Relaxed crystal structures

WTe2 (Pmn21), relaxed in r2SCAN+D4:
{"group": "Pmn2_1", "cell": {"a": 3.503, "b": 6.284, "c": 14.476}, "sites": [["W", "2a", 0, 0.0637, 0], ["W", "2a", 0, 0.5807, 0.4854], ["Te", "2a", 0, 0.1848, 0.3922], ["Te", "2a", 0, 0.3217, 0.8493], ["Te", "2a", 0, 0.6677, 0.0932], ["Te", "2a", 0, 0.8384, 0.6361]]}
